Relaxed surfaces of ZnNi7Bi8Mg8 (F-43m)

Miller indices refer to the conventional cell with roughly a = 12.4 Å. A slab's termination, or an adsorbate's site, needn't be the most stable one. Unless it was free, the lattice is the bulk crystal's, which may come from another functional.

A (111) slab (8 Bi, 8 Mg, 7 Ni and 1 Zn atoms), relaxed in RPBE with the first 12 atoms held:
24
Lattice="9.0365 0 0 -4.5182 7.8258 0 0 0 20.0161" pbc="T T F"
Zn 0 0 8.186
Ni -2.258 3.913 8.186
Ni 2.258 3.913 8.186
Ni 0 7.825 8.186
Mg 4.518 2.609 9.141
Mg 0 2.733 9.152
Mg -2.152 6.459 9.152
Mg 2.152 6.459 9.152
Bi 4.518 0.018 10.959
Bi 2.275 3.904 10.959
Bi 6.762 3.904 10.959
Bi 0 0 11.053
Bi 0 5.217 7.224
Bi 2.374 1.371 7.259
Bi 6.662 1.371 7.259
Bi 4.518 5.085 7.259
Ni 0 2.609 11.789
Ni 4.518 2.609 11.821
Ni -2.259 6.521 11.789
Ni 2.259 6.521 11.789
Mg 2.28 1.317 12.631
Mg 6.756 1.317 12.631
Mg 0 5.217 12.596
Mg 4.518 5.193 12.631

A (111) slab (8 Bi, 8 Mg, 7 Ni and 1 Zn atoms), relaxed in RPBE with the first 12 atoms held:
24
Lattice="9.0365 0 0 -4.5182 7.8258 0 0 0 20.0161" pbc="T T F"
Bi 2.374 1.371 6.009
Bi 6.662 1.371 6.009
Bi 4.518 5.085 6.009
Bi 0 5.217 5.974
Zn 0 0 6.936
Ni -2.258 3.913 6.936
Ni 2.258 3.913 6.936
Ni 0 7.825 6.936
Mg 4.518 2.609 7.891
Mg 0 2.733 7.902
Mg -2.152 6.459 7.902
Mg 2.152 6.459 7.902
Bi 4.518 0.002 9.834
Bi 2.261 3.912 9.834
Bi 6.775 3.912 9.834
Bi 0 0 10.033
Ni 0 2.617 10.611
Ni 4.518 2.609 10.614
Ni -2.252 6.517 10.611
Ni 2.252 6.517 10.611
Mg 0 5.217 11.446
Mg 2.305 1.331 11.472
Mg 6.731 1.331 11.472
Mg 4.518 5.164 11.472

A (111) slab (8 Bi, 8 Mg, 7 Ni and 1 Zn atoms), relaxed in RPBE with the first 12 atoms held:
24
Lattice="9.0365 0 0 -4.5182 7.8258 0 0 0 20.0161" pbc="T T F"
Mg 2.28 1.317 6.135
Mg 6.756 1.317 6.135
Mg 4.518 5.193 6.135
Mg 0 5.217 6.17
Ni 4.518 2.609 6.945
Ni 0 2.609 6.977
Ni -2.259 6.521 6.977
Ni 2.259 6.521 6.977
Bi 0 0 7.713
Bi 4.518 0.018 7.807
Bi 2.275 3.904 7.807
Bi 6.762 3.904 7.807
Mg 4.518 2.609 9.678
Mg 0 2.624 9.772
Mg -2.245 6.514 9.772
Mg 2.245 6.514 9.772
Ni -2.257 3.914 10.567
Ni 2.257 3.914 10.567
Ni 0 7.823 10.567
Zn 0 0 10.995
Bi 0 5.217 11.531
Bi 2.42 1.397 11.609
Bi 6.616 1.397 11.609
Bi 4.518 5.031 11.609

A (111) slab with H added as an adsorbate (8 Bi, 1 H, 8 Mg, 7 Ni and 1 Zn atoms), relaxed in RPBE with the first 12 atoms held:
25
Lattice="9.0365 0 0 -4.5182 7.8258 0 0 0 20.0161" pbc="T T F"
Bi 2.374 1.371 6.009
Bi 6.662 1.371 6.009
Bi 4.518 5.085 6.009
Bi 0 5.217 5.974
Zn 0 0 6.936
Ni -2.258 3.913 6.936
Ni 2.258 3.913 6.936
Ni 0 7.825 6.936
Mg 4.518 2.609 7.891
Mg 0 2.733 7.902
Mg -2.152 6.459 7.902
Mg 2.152 6.459 7.902
Bi -2.256 3.937 9.774
Bi 2.257 3.914 9.83
Bi -0.019 7.812 9.774
Bi 9.004 0.019 10.133
Ni -0.026 2.635 10.622
Ni -2.267 6.526 10.614
Ni 2.223 6.531 10.622
Ni 4.493 2.623 10.759
Mg 2.319 1.338 11.478
Mg 6.654 1.375 11.49
Mg 4.519 5.149 11.478
Mg -0.022 5.23 11.468
H 4.955 2.356 12.226
